Relaxed structures from a DFT study of a Si dangling bond (backed by three N) near the interface of Si3N4 on the polar faces of GaN

They can include metastable forms and reference structures, such as a clean host or a free molecule. Learned potentials proposed many of the starting structures, and made any amorphous part.

A reaction's end (Ga75H21N146Si50), relaxed in r2SCAN:
292
Lattice="11.4786 0 0 -0.4415 11.4701 0 -0.2932 -0.2245 23.9293" pbc="T T T"
H 7.285 10.276 0.024
N 10.164 1.233 0.437
N 0.053 6.632 0.566
N 9.188 4.409 0.685
N 1.693 0.432 0.838
N 6.996 1.969 0.795
N 3.844 2.711 0.839
N 0.77 3.57 0.835
N 6.145 4.975 0.767
N 2.178 8.856 0.834
N 10.549 9.635 0.796
N 4.31 11.088 0.773
N 3.068 5.776 0.863
N 8.311 7.355 0.947
N 5.275 8.078 0.895
N 7.426 10.405 1.015
Ga 8.743 2.498 1.248
Ga 9.241 10.972 1.319
Ga 6.536 0.273 1.437
Ga 0.409 1.679 1.353
Ga 5.695 3.167 1.415
Ga 10.959 4.876 1.423
Ga 4.762 6.26 1.415
Ga 1.8 7.03 1.378
Ga 10.148 7.842 1.361
Ga 0.85 10.183 1.386
Ga 3.379 0.898 1.452
Ga 2.591 4.086 1.465
Ga 7.854 5.557 1.473
Ga 3.926 9.34 1.492
Ga 7.005 8.619 1.569
N 0.36 1.742 3.333
N 8.801 2.505 3.267
N 10.972 4.832 3.342
N 10.111 7.847 3.32
N 9.226 10.94 3.3
N 6.537 0.197 3.394
N 3.479 0.947 3.403
N 5.657 3.26 3.371
N 2.575 4.002 3.407
N 7.88 5.548 3.389
N 4.821 6.316 3.384
N 1.701 7.09 3.358
N 3.915 9.364 3.411
N 0.821 10.123 3.361
N 7.007 8.613 3.47
Ga 1.685 0.451 3.986
Ga 10.096 1.238 3.991
Ga 7.017 1.995 3.958
Ga 3.904 2.733 4.028
Ga 0.808 3.508 3.998
Ga 9.216 4.265 3.986
Ga 6.105 5.029 4.024
Ga 3.031 5.805 3.987
Ga -0.046 6.601 4.02
Ga 8.356 7.335 4.022
Ga 2.127 8.864 4.023
Ga 10.536 9.649 3.978
Ga 7.46 10.431 4.007
Ga 5.233 8.083 4.06
Ga 4.35 11.158 4.054
N 7.009 1.987 5.929
N 9.217 4.274 5.935
N 3.024 5.804 5.949
N 10.531 9.648 5.937
N 1.689 0.458 5.959
N 10.095 1.224 5.955
N 3.903 2.742 5.978
N 0.811 3.51 5.953
N 6.116 5.032 5.964
N -0.064 6.582 5.965
N 8.345 7.344 5.961
N 5.228 8.095 5.992
N 2.132 8.876 5.971
N 7.455 10.415 5.958
N 4.345 11.16 5.997
Ga 6.561 0.209 6.599
Ga 3.447 0.965 6.621
Ga 0.381 1.731 6.624
Ga 8.764 2.491 6.587
Ga 5.674 3.242 6.593
Ga 2.578 4.023 6.601
Ga 10.982 4.787 6.592
Ga 7.886 5.552 6.565
Ga 4.785 6.299 6.602
Ga 1.715 7.086 6.594
Ga 10.106 7.878 6.602
Ga 7.005 8.626 6.577
Ga 3.896 9.372 6.612
Ga 0.81 10.152 6.621
Ga 9.217 10.912 6.609
N 8.757 2.496 8.539
N 5.665 3.236 8.543
N 10.992 4.79 8.543
N 7.879 5.565 8.501
N 4.787 6.288 8.547
N 1.717 7.088 8.535
N 6.995 8.628 8.519
N 6.546 0.195 8.56
N 3.444 0.967 8.576
N 0.388 1.727 8.596
N 2.576 4.018 8.559
N 10.109 7.905 8.55
N 3.891 9.357 8.55
N 0.816 10.149 8.591
N 9.213 10.909 8.569
Ga 9.204 4.3 9.128
Ga -0.055 6.6 9.137
Ga 8.333 7.355 9.119
Ga 5.232 8.083 9.139
Ga 10.085 1.227 9.195
Ga 6.991 1.978 9.189
Ga 3.896 2.75 9.218
Ga 0.832 3.513 9.242
Ga 6.127 5.017 9.157
Ga 3.011 5.8 9.2
Ga 2.132 8.859 9.222
Ga 7.442 10.398 9.187
Ga 4.317 11.142 9.176
Ga 1.706 0.443 9.284
Ga 10.545 9.68 9.283
N 8.341 7.377 11.032
N 10.06 1.241 11.135
N 9.195 4.339 11.051
N 6.137 4.984 11.107
N 3 5.801 11.145
N -0.062 6.633 11.056
N 5.241 8.046 11.073
N 4.273 11.094 11.111
N 6.988 1.96 11.157
N 3.892 2.757 11.173
N 0.823 3.526 11.238
N 2.141 8.832 11.178
N 7.426 10.394 11.155
N 1.715 0.428 11.265
N 10.551 9.743 11.315
Ga 6.472 0.154 11.716
Ga 8.77 2.562 11.695
Ga 10.957 4.867 11.652
Ga 7.867 5.623 11.712
Ga 4.793 6.251 11.703
Ga 10.089 7.897 11.728
Ga 6.994 8.586 11.699
Ga 3.928 9.282 11.748
Ga 5.664 3.218 11.777
Ga 1.67 7.05 11.816
Ga 3.487 0.964 11.864
Ga 0.347 1.71 11.853
Ga 2.597 4.051 11.924
Ga 9.123 10.998 11.868
Ga 0.925 10.104 12.009
H 3.759 1.118 13.445
H 0.202 1.514 13.389
N 6.094 -0.013 13.548
N 8.94 2.943 13.546
N 10.788 5.197 13.584
N 8.077 5.774 13.627
N 5.003 6.1 13.599
N 9.992 7.818 13.623
N 6.976 8.279 13.586
N 1.393 7.126 13.738
N 4.053 8.679 13.737
N 2.935 4.272 13.8
N 9.018 -0.015 13.933
N 5.568 3.132 13.867
H -0.021 4.532 14.004
N 1.56 9.816 13.954
H 6.539 3.384 14.092
Si 9.143 4.567 14.073
Si 8.395 7.419 14.141
H 4.258 9.616 14.12
Si 5.49 7.608 14.192
Si -0.227 6.835 14.266
Si 4.541 4.648 14.353
H 0.433 2.65 14.451
Si 2.376 8.336 14.474
H 9.316 10.959 14.483
Si 5.589 1.321 14.574
Si 6.951 11.163 14.619
Si 8.826 1.705 14.707
N 0.537 3.388 15.152
N 7.247 1.366 15.276
Si 2.159 3.899 15.269
Si 0.889 10.595 15.251
N 1.514 0.802 15.507
N 9.191 4.319 15.739
N 10.664 10.64 15.677
N 8.465 7.865 15.841
N 4.648 0.451 15.906
N 10.083 1.827 15.91
N 3.356 2.734 15.852
N 5.689 7.645 15.904
N 6.581 10.163 15.929
N -0.406 6.784 16.016
N 4.684 4.833 16.081
Si 10.599 3.451 16.17
N 2.796 8.041 16.157
Si -0.11 0.8 16.281
Si 3.013 1.172 16.284
H 9.05 5.123 16.335
N 1.92 5.244 16.404
Si 7.038 8.576 16.443
Si 9.785 7.581 16.9
Si 4.365 7.915 16.89
N 1.285 10.024 16.893
Si 5.264 10.854 16.917
Si 4.529 3.343 16.98
H 6.412 2.057 17.056
Si 3.419 5.387 17.193
Si 0.466 5.745 17.163
Si -0.368 10.192 17.298
N 4.247 9.563 17.531
N 11.043 4.204 17.613
Si 2.505 9.156 17.598
N 5.688 2.358 17.716
N 2.588 1.349 17.933
N 10.295 8.912 17.94
N -0.147 0.314 18.004
N 9.319 6.432 18.075
N 4.015 6.697 18.083
N 6.854 0.116 18.171
N 3.491 4.002 18.202
N 7.141 8.781 18.155
H 2.042 0.608 18.346
Si 7.716 5.883 18.46
H 8.752 2.104 18.595
N 0.529 6.727 18.611
Si 2.664 2.731 18.94
Si 7.382 10.371 18.891
Si 10.013 3.882 19.039
Si 5.911 1.266 19.141
N 9.619 2.195 19.122
N 8.31 4.423 19.264
N 2.088 8.835 19.326
Si 10.364 0.689 19.423
Si 10.46 6.483 19.373
N 8.983 10.681 19.511
Si 10.099 9.299 19.638
Si 6.532 8.092 19.664
Si 4.247 6.275 19.788
N 4.981 -0.068 19.946
Si 1.556 7.26 19.93
N 1.282 3.027 19.959
N 3.799 2.304 20.134
N 10.863 4.958 20.09
N 5.421 4.912 20.181
N 4.91 7.904 20.23
N 2.532 5.862 20.252
N 9.818 7.777 20.297
N 6.658 9.729 20.32
N 6.389 2.462 20.366
Si 7.13 4.005 20.4
N 2.142 0.31 20.512
N 7.447 6.894 20.54
Si 1.085 4.653 20.597
N -0.032 9.875 20.596
Si 1.719 10.052 20.577
Si 3.777 0.734 20.793
Si 4.893 3.369 20.759
Si 4.807 9.721 20.791
H 6.716 6.37 21.015
N 10.989 0.942 21.137
Si 1.131 1.596 21.054
H -0.395 10.677 21.126
H 0.142 8.244 21.528
N 0.674 7.373 21.561
Si 8.752 7.454 21.587
N 3.152 9.863 21.661
Si 7.282 10.135 21.916
N 8.347 0.338 22.119
N 7.382 4.306 22.148
N 0.771 4.835 22.315
H 7.538 0.895 22.416
N 4.53 3.625 22.422
N 9.566 6.062 22.417
N 8.315 8.873 22.39
N 5.544 10.143 22.397
N 4.081 0.929 22.471
Si 9.801 1.275 22.495
N 1.681 2.303 22.535
N 10.129 3.047 22.523
H 5.508 6.1 22.58
Si -0.144 6.246 22.674
Si 8.983 4.411 22.839
Si 4.06 10.816 22.95
Si 3.432 2.395 23.047
Si 0.389 3.357 23.043
Si 5.802 4.696 22.952
H 1.94 8.627 23.741
H 10.155 9.396 23.705
H 5.019 7.915 23.805
H 7.96 7.266 23.867

A reaction's end (Ga75H21N146Si50), relaxed in r2SCAN:
292
Lattice="11.4786 0 0 -0.4415 11.4701 0 -0.2932 -0.2245 23.9293" pbc="T T T"
H 7.242 10.303 0.022
N 10.16 1.232 0.445
N 0.033 6.629 0.545
N 9.184 4.405 0.687
N 1.686 0.433 0.841
N 6.993 1.966 0.797
N 3.839 2.714 0.84
N 0.762 3.567 0.838
N 6.132 4.981 0.765
N 2.167 8.857 0.831
N 10.539 9.636 0.783
N 4.303 11.091 0.782
N 3.058 5.777 0.864
N 8.304 7.356 0.927
N 5.265 8.079 0.893
N 7.417 10.404 1.011
Ga 8.738 2.499 1.252
Ga 10.135 7.84 1.348
Ga 9.232 10.973 1.317
Ga 6.529 0.274 1.448
Ga 0.403 1.679 1.36
Ga 5.692 3.172 1.409
Ga 10.951 4.875 1.42
Ga 4.753 6.262 1.414
Ga 1.785 7.03 1.366
Ga 0.841 10.183 1.386
Ga 3.372 0.902 1.455
Ga 2.584 4.086 1.465
Ga 7.846 5.561 1.461
Ga 3.917 9.339 1.492
Ga 6.999 8.615 1.559
N 0.356 1.742 3.337
N 8.796 2.505 3.27
N 10.967 4.833 3.34
N 10.106 7.847 3.31
N 9.22 10.938 3.297
N 6.533 0.197 3.401
N 3.474 0.948 3.405
N 5.654 3.261 3.369
N 2.57 4.003 3.407
N 7.875 5.55 3.381
N 4.815 6.317 3.384
N 1.693 7.09 3.351
N 3.909 9.364 3.411
N 0.815 10.124 3.36
N 7.002 8.613 3.462
Ga 1.681 0.451 3.988
Ga 10.092 1.237 3.991
Ga 7.012 1.997 3.96
Ga 3.901 2.735 4.028
Ga 0.803 3.51 3.998
Ga 9.211 4.268 3.982
Ga 6.102 5.03 4.02
Ga 3.025 5.807 3.983
Ga -0.052 6.603 4.016
Ga 8.352 7.336 4.016
Ga 2.122 8.862 4.021
Ga 10.531 9.647 3.975
Ga 7.456 10.428 4.006
Ga 5.229 8.084 4.057
Ga 4.344 11.158 4.056
N 7.007 1.988 5.931
N 9.215 4.275 5.934
N 3.022 5.805 5.948
N 10.528 9.648 5.935
N 1.687 0.458 5.96
N 10.093 1.224 5.955
N 3.902 2.743 5.978
N 0.809 3.511 5.954
N 6.115 5.033 5.962
N -0.066 6.583 5.963
N 8.343 7.345 5.957
N 5.227 8.096 5.991
N 2.13 8.876 5.969
N 7.454 10.415 5.958
N 4.343 11.16 5.999
Ga 6.56 0.209 6.599
Ga 3.446 0.966 6.622
Ga 0.38 1.732 6.624
Ga 8.763 2.493 6.586
Ga 5.673 3.244 6.593
Ga 2.577 4.024 6.6
Ga 10.98 4.789 6.591
Ga 7.884 5.553 6.564
Ga 4.784 6.3 6.6
Ga 1.712 7.086 6.594
Ga 10.103 7.878 6.601
Ga 7.004 8.625 6.576
Ga 3.894 9.371 6.612
Ga 0.809 10.151 6.62
Ga 9.216 10.912 6.61
N 8.759 2.497 8.539
N 5.667 3.237 8.544
N 10.993 4.791 8.543
N 7.88 5.566 8.501
N 4.789 6.289 8.547
N 1.718 7.089 8.536
N 6.997 8.627 8.52
N 6.548 0.195 8.56
N 3.446 0.967 8.577
N 0.389 1.728 8.597
N 2.577 4.019 8.559
N 10.109 7.905 8.551
N 3.892 9.357 8.551
N 0.817 10.149 8.592
N 9.215 10.909 8.57
Ga 9.205 4.301 9.129
Ga -0.054 6.601 9.139
Ga 8.335 7.355 9.121
Ga 5.234 8.083 9.141
Ga 10.087 1.228 9.196
Ga 6.993 1.979 9.189
Ga 3.898 2.751 9.217
Ga 0.834 3.515 9.242
Ga 6.129 5.018 9.157
Ga 3.014 5.801 9.2
Ga 2.134 8.86 9.223
Ga 7.444 10.398 9.188
Ga 4.318 11.142 9.176
Ga 1.707 0.443 9.284
Ga 10.546 9.68 9.284
N 8.346 7.377 11.036
N 10.064 1.243 11.136
N 9.199 4.34 11.052
N 6.142 4.985 11.108
N 3.006 5.802 11.145
N -0.058 6.635 11.058
N 5.246 8.047 11.077
N 4.278 11.094 11.112
N 6.994 1.96 11.157
N 3.897 2.757 11.172
N 0.828 3.527 11.24
N 2.146 8.833 11.18
N 7.43 10.394 11.156
N 1.718 0.428 11.267
N 10.555 9.743 11.318
Ga 6.477 0.155 11.715
Ga 8.774 2.564 11.698
Ga 10.961 4.868 11.654
Ga 7.872 5.623 11.716
Ga 4.798 6.251 11.705
Ga 10.093 7.897 11.733
Ga 6.999 8.587 11.703
Ga 5.669 3.218 11.776
Ga 1.676 7.051 11.817
Ga 3.933 9.283 11.751
Ga 3.491 0.964 11.865
Ga 0.352 1.712 11.853
Ga 2.604 4.052 11.925
Ga 9.128 11 11.868
Ga 0.93 10.104 12.011
H 3.764 1.118 13.445
H 0.208 1.522 13.391
N 6.103 -0.011 13.547
N 8.947 2.948 13.55
N 10.794 5.198 13.586
N 8.082 5.774 13.633
N 5.013 6.099 13.601
N 9.998 7.818 13.63
N 6.984 8.28 13.593
N 1.403 7.122 13.74
N 4.06 8.677 13.743
N 2.952 4.271 13.799
N 9.027 -0.012 13.932
N 5.58 3.13 13.865
H -0.015 4.531 14.004
N 1.568 9.81 13.96
H 6.552 3.378 14.087
Si 9.15 4.57 14.082
Si 8.402 7.417 14.149
H 4.264 9.615 14.125
Si 5.497 7.606 14.195
Si -0.217 6.834 14.266
Si 4.558 4.644 14.356
H 0.447 2.656 14.452
Si 2.385 8.331 14.482
H 9.325 10.96 14.481
Si 5.598 1.322 14.574
Si 6.96 11.166 14.617
Si 8.836 1.708 14.71
N 0.551 3.395 15.153
N 7.256 1.366 15.277
Si 2.175 3.9 15.267
Si 0.895 10.592 15.253
N 1.52 0.799 15.506
N 9.203 4.322 15.749
N 10.67 10.637 15.679
N 3.368 2.731 15.848
N 4.656 0.45 15.903
N 10.096 1.83 15.909
N 5.694 7.642 15.906
N 8.47 7.854 15.857
N 6.591 10.166 15.928
N -0.386 6.784 16.016
N 4.711 4.825 16.087
Si 10.613 3.454 16.174
N 2.805 8.035 16.17
Si -0.103 0.798 16.282
Si 3.02 1.169 16.279
H 9.041 5.11 16.362
N 1.954 5.249 16.397
Si 7.039 8.581 16.443
Si 9.806 7.579 16.899
Si 4.376 7.92 16.902
N 1.289 10.021 16.896
Si 5.272 10.857 16.919
Si 4.539 3.333 16.981
H 6.424 2.052 17.064
Si 3.45 5.386 17.203
Si 0.502 5.746 17.154
Si -0.363 10.191 17.3
N 4.249 9.57 17.531
N 11.074 4.202 17.614
Si 2.512 9.16 17.604
N 5.697 2.353 17.72
H 6.812 6.04 17.84
N 2.594 1.343 17.928
N 10.304 8.909 17.942
N -0.144 0.309 18.005
N 9.398 6.428 18.09
N 4.066 6.69 18.102
N 6.856 0.112 18.174
N 3.497 3.994 18.198
N 7.087 8.759 18.156
H 2.049 0.602 18.342
H 8.745 2.13 18.649
N 0.607 6.74 18.59
Si 7.928 5.984 18.798
Si 2.672 2.723 18.936
Si 7.374 10.352 18.883
N 9.644 2.197 19.122
Si 10.063 3.878 19.053
Si 5.916 1.267 19.152
N 8.356 4.418 19.338
N 2.109 8.843 19.338
Si 10.364 0.677 19.421
Si 10.568 6.504 19.374
N 8.981 10.664 19.506
Si 10.112 9.289 19.647
Si 6.504 8.118 19.723
Si 4.279 6.269 19.826
Si 1.607 7.261 19.944
N 4.979 -0.073 19.954
N 1.298 3.02 19.965
N 3.813 2.294 20.123
N 10.929 4.969 20.078
N 5.43 4.894 20.169
N 2.568 5.853 20.274
N 7.501 6.854 20.251
N 9.902 7.763 20.321
N 4.896 7.916 20.275
N 6.642 9.747 20.321
N 6.402 2.466 20.371
Si 7.117 4.03 20.439
N 2.144 0.313 20.511
Si 1.125 4.646 20.614
N -0.026 9.882 20.6
Si 1.719 10.057 20.586
Si 3.777 0.734 20.798
Si 4.897 3.361 20.757
Si 4.782 9.73 20.807
N 10.989 0.93 21.137
Si 1.131 1.592 21.056
H -0.386 10.695 21.118
Si 8.696 7.366 21.474
H 0.166 8.227 21.525
N 0.707 7.363 21.566
N 3.139 9.87 21.68
Si 7.262 10.089 21.92
N 8.364 0.28 22.149
N 7.365 4.296 22.177
N 0.775 4.825 22.324
N 8.208 8.742 22.323
N 4.518 3.632 22.416
N 9.548 6.022 22.366
N 5.531 10.141 22.408
H 7.563 0.82 22.501
N 4.079 0.934 22.475
Si 9.804 1.255 22.502
N 1.676 2.296 22.539
N 10.122 3.03 22.522
H 5.497 6.117 22.565
Si -0.16 6.234 22.652
Si 8.97 4.392 22.84
Si 5.788 4.719 22.945
Si 3.429 2.401 23.048
Si 0.382 3.348 23.045
Si 4.052 10.823 22.962
H 1.932 8.631 23.738
H 10.174 9.395 23.691
H 7.957 7.284 23.846
H 5.01 7.91 23.803

A reaction's end (Ga75H21N146Si50), relaxed in r2SCAN:
292
Lattice="11.4786 0 0 -0.4415 11.4701 0 -0.2932 -0.2245 23.9293" pbc="T T T"
H 7.258 10.296 0.026
N 10.163 1.229 0.446
N 0.044 6.626 0.56
N 9.187 4.402 0.69
N 1.689 0.429 0.848
N 6.996 1.965 0.807
N 3.842 2.708 0.845
N 0.767 3.565 0.839
N 6.137 4.979 0.769
N 2.173 8.853 0.835
N 10.543 9.632 0.789
N 4.308 11.086 0.779
N 3.063 5.773 0.875
N 8.308 7.353 0.934
N 5.27 8.076 0.898
N 7.421 10.403 1.016
Ga 8.743 2.498 1.246
Ga 10.14 7.836 1.349
Ga 9.236 10.97 1.315
Ga 6.532 0.271 1.444
Ga 0.405 1.677 1.356
Ga 5.694 3.171 1.408
Ga 10.954 4.873 1.42
Ga 4.76 6.258 1.414
Ga 1.79 7.027 1.373
Ga 0.844 10.178 1.383
Ga 3.378 0.895 1.453
Ga 2.586 4.081 1.465
Ga 7.85 5.557 1.461
Ga 3.922 9.336 1.491
Ga 7.004 8.613 1.56
N 0.358 1.74 3.338
N 8.799 2.503 3.272
N 10.97 4.83 3.344
N 10.108 7.844 3.316
N 9.223 10.936 3.301
N 6.535 0.195 3.403
N 3.476 0.945 3.407
N 5.655 3.26 3.373
N 2.572 4 3.411
N 7.877 5.548 3.385
N 4.818 6.315 3.389
N 1.696 7.088 3.36
N 3.912 9.362 3.413
N 0.817 10.12 3.362
N 7.005 8.611 3.467
Ga 1.683 0.448 3.983
Ga 10.093 1.236 3.989
Ga 7.015 1.995 3.955
Ga 3.903 2.732 4.026
Ga 0.804 3.507 3.997
Ga 9.213 4.265 3.982
Ga 6.104 5.028 4.021
Ga 3.028 5.804 3.982
Ga -0.05 6.6 4.016
Ga 8.354 7.333 4.016
Ga 2.124 8.861 4.021
Ga 10.533 9.645 3.974
Ga 7.458 10.427 4.004
Ga 5.231 8.082 4.057
Ga 4.346 11.155 4.054
N 7.008 1.987 5.932
N 9.215 4.274 5.937
N 10.529 9.646 5.938
N 1.687 0.456 5.961
N 10.093 1.223 5.958
N 3.902 2.742 5.98
N 0.809 3.509 5.957
N 6.115 5.032 5.966
N 3.023 5.804 5.952
N -0.066 6.581 5.967
N 8.344 7.343 5.962
N 5.227 8.094 5.995
N 2.13 8.875 5.973
N 7.455 10.413 5.96
N 4.343 11.158 6.002
Ga 6.56 0.209 6.594
Ga 3.445 0.965 6.618
Ga 0.379 1.73 6.622
Ga 8.763 2.491 6.584
Ga 5.673 3.242 6.59
Ga 2.576 4.022 6.598
Ga 10.979 4.787 6.59
Ga 7.885 5.551 6.563
Ga 4.784 6.298 6.599
Ga 1.712 7.084 6.592
Ga 10.104 7.877 6.6
Ga 7.004 8.624 6.575
Ga 3.894 9.37 6.611
Ga 0.809 10.151 6.618
Ga 9.217 10.911 6.607
N 8.758 2.497 8.54
N 5.665 3.237 8.545
N 10.99 4.789 8.546
N 7.879 5.565 8.504
N 1.716 7.089 8.538
N 6.995 8.626 8.524
N 6.546 0.195 8.56
N 3.442 0.968 8.576
N 0.387 1.727 8.599
N 2.574 4.018 8.561
N 4.787 6.288 8.551
N 10.108 7.904 8.554
N 3.891 9.356 8.555
N 0.816 10.149 8.594
N 9.214 10.909 8.571
Ga 9.204 4.299 9.129
Ga -0.055 6.599 9.138
Ga 8.334 7.353 9.119
Ga 5.233 8.082 9.137
Ga 10.084 1.227 9.196
Ga 6.992 1.979 9.185
Ga 3.895 2.751 9.214
Ga 0.83 3.513 9.241
Ga 6.128 5.016 9.154
Ga 3.01 5.799 9.196
Ga 2.131 8.859 9.22
Ga 7.443 10.399 9.182
Ga 4.316 11.144 9.168
Ga 1.705 0.443 9.283
Ga 10.545 9.68 9.281
N 8.343 7.376 11.038
N 10.059 1.242 11.139
N 9.194 4.34 11.056
N 6.139 4.984 11.111
N 3 5.801 11.146
N -0.06 6.633 11.059
N 5.243 8.046 11.084
N 4.273 11.099 11.107
N 6.989 1.961 11.155
N 3.892 2.759 11.173
N 0.822 3.526 11.241
N 2.144 8.833 11.184
N 7.427 10.396 11.154
N 1.716 0.43 11.27
N 10.553 9.743 11.317
Ga 6.472 0.158 11.708
Ga 8.769 2.563 11.701
Ga 10.956 4.867 11.658
Ga 7.87 5.622 11.716
Ga 4.791 6.243 11.693
Ga 10.094 7.897 11.728
Ga 7.001 8.591 11.689
Ga 3.929 9.291 11.733
Ga 5.665 3.215 11.772
Ga 1.671 7.051 11.819
Ga 3.487 0.967 11.864
Ga 0.346 1.71 11.856
Ga 2.594 4.05 11.921
Ga 9.125 10.998 11.868
Ga 0.926 10.107 12.011
H 3.773 1.125 13.448
H 0.199 1.515 13.392
N 6.083 -0.018 13.537
N 8.918 2.945 13.556
N 10.781 5.198 13.59
N 8.069 5.78 13.639
N 5.006 6.095 13.607
N 9.998 7.82 13.625
N 6.978 8.284 13.592
N 1.398 7.126 13.742
N 2.934 4.273 13.799
N 4.066 8.685 13.768
N 9.01 -0.028 13.937
N 5.571 3.128 13.868
H -0.031 4.53 14.012
N 1.569 9.819 13.962
H 6.543 3.376 14.088
Si 9.135 4.569 14.09
Si 8.408 7.421 14.145
Si 5.486 7.617 14.129
H 4.27 9.633 14.123
Si -0.223 6.833 14.274
Si 4.537 4.629 14.353
H 0.426 2.654 14.453
Si 2.37 8.338 14.486
H 9.314 10.952 14.487
Si 5.578 1.31 14.574
Si 6.936 11.148 14.606
Si 8.82 1.699 14.714
N 0.532 3.393 15.153
N 7.24 1.337 15.28
Si 2.153 3.9 15.27
Si 0.891 10.607 15.253
N 1.52 0.814 15.504
N 10.667 10.652 15.673
N 3.374 2.752 15.848
N 9.181 4.323 15.753
N 8.475 7.862 15.847
N 4.643 0.449 15.907
N 10.083 1.83 15.903
N 6.502 10.103 15.881
N -0.392 6.788 16.017
N 5.721 7.531 15.95
N 4.714 4.857 16.087
Si 10.591 3.456 16.182
H 5.901 6.531 16.194
N 2.796 8.043 16.168
Si -0.108 0.811 16.283
Si 3.017 1.188 16.282
H 9.003 5.097 16.384
N 1.927 5.245 16.399
Si 7.095 8.606 16.482
Si 9.804 7.57 16.921
N 1.279 10.034 16.893
Si 5.264 10.863 16.933
Si 4.548 3.351 16.989
Si 4.323 7.929 16.952
H 6.432 2.064 17.063
Si 3.407 5.381 17.214
Si 0.471 5.74 17.17
Si -0.378 10.205 17.301
N 4.242 9.566 17.529
N 11.053 4.203 17.617
Si 2.478 9.171 17.625
N 5.699 2.36 17.712
N 2.59 1.355 17.927
N 10.295 8.924 17.942
N -0.148 0.326 18.001
N 9.366 6.434 18.092
N 4.027 6.685 18.097
N 6.853 0.119 18.167
N 3.496 3.995 18.198
N 7.13 8.819 18.154
H 2.034 0.617 18.334
N 0.578 6.735 18.601
H 8.699 2.133 18.715
Si 7.75 6.02 18.671
Si 2.678 2.724 18.949
Si 7.376 10.375 18.914
Si 9.996 3.905 19.05
N 9.627 2.209 19.124
Si 5.914 1.284 19.159
N 8.316 4.439 19.29
N 2.094 8.842 19.338
Si 10.36 0.698 19.426
Si 10.511 6.498 19.373
N 8.988 10.684 19.518
Si 6.546 8.039 19.681
Si 10.114 9.297 19.657
Si 4.282 6.267 19.833
N 4.995 -0.075 19.949
Si 1.583 7.255 19.949
N 1.308 3.022 19.97
N 3.833 2.284 20.115
N 10.9 4.966 20.08
N 5.409 4.895 20.186
N 4.908 7.91 20.239
N 2.557 5.856 20.264
N 7.533 6.836 20.333
N 9.914 7.776 20.331
N 6.653 9.711 20.324
N 6.412 2.482 20.369
Si 7.116 4.072 20.421
N 2.153 0.315 20.51
Si 1.103 4.648 20.606
N -0.021 9.895 20.603
Si 1.723 10.059 20.594
Si 3.79 0.723 20.797
Si 4.908 3.353 20.77
Si 4.819 9.704 20.799
N 10.997 0.941 21.137
Si 1.139 1.594 21.059
H -0.38 10.71 21.117
Si 8.709 7.38 21.494
H 0.161 8.226 21.538
N 0.714 7.37 21.583
N 3.155 9.866 21.668
Si 7.282 10.082 21.918
N 8.365 0.291 22.136
N 7.368 4.305 22.176
N 0.778 4.824 22.322
N 4.526 3.621 22.427
N 9.567 6.029 22.391
N 8.264 8.776 22.356
N 5.545 10.131 22.409
H 7.556 0.838 22.451
N 4.086 0.927 22.475
Si 9.803 1.261 22.497
N 1.682 2.293 22.544
N 10.125 3.032 22.529
H 5.483 6.116 22.576
Si -0.153 6.234 22.661
Si 8.974 4.402 22.837
Si 5.794 4.72 22.944
Si 0.385 3.348 23.044
Si 4.065 10.813 22.953
Si 3.435 2.394 23.052
H 1.934 8.621 23.742
H 10.157 9.386 23.697
H 5.017 7.906 23.807
H 7.964 7.281 23.852
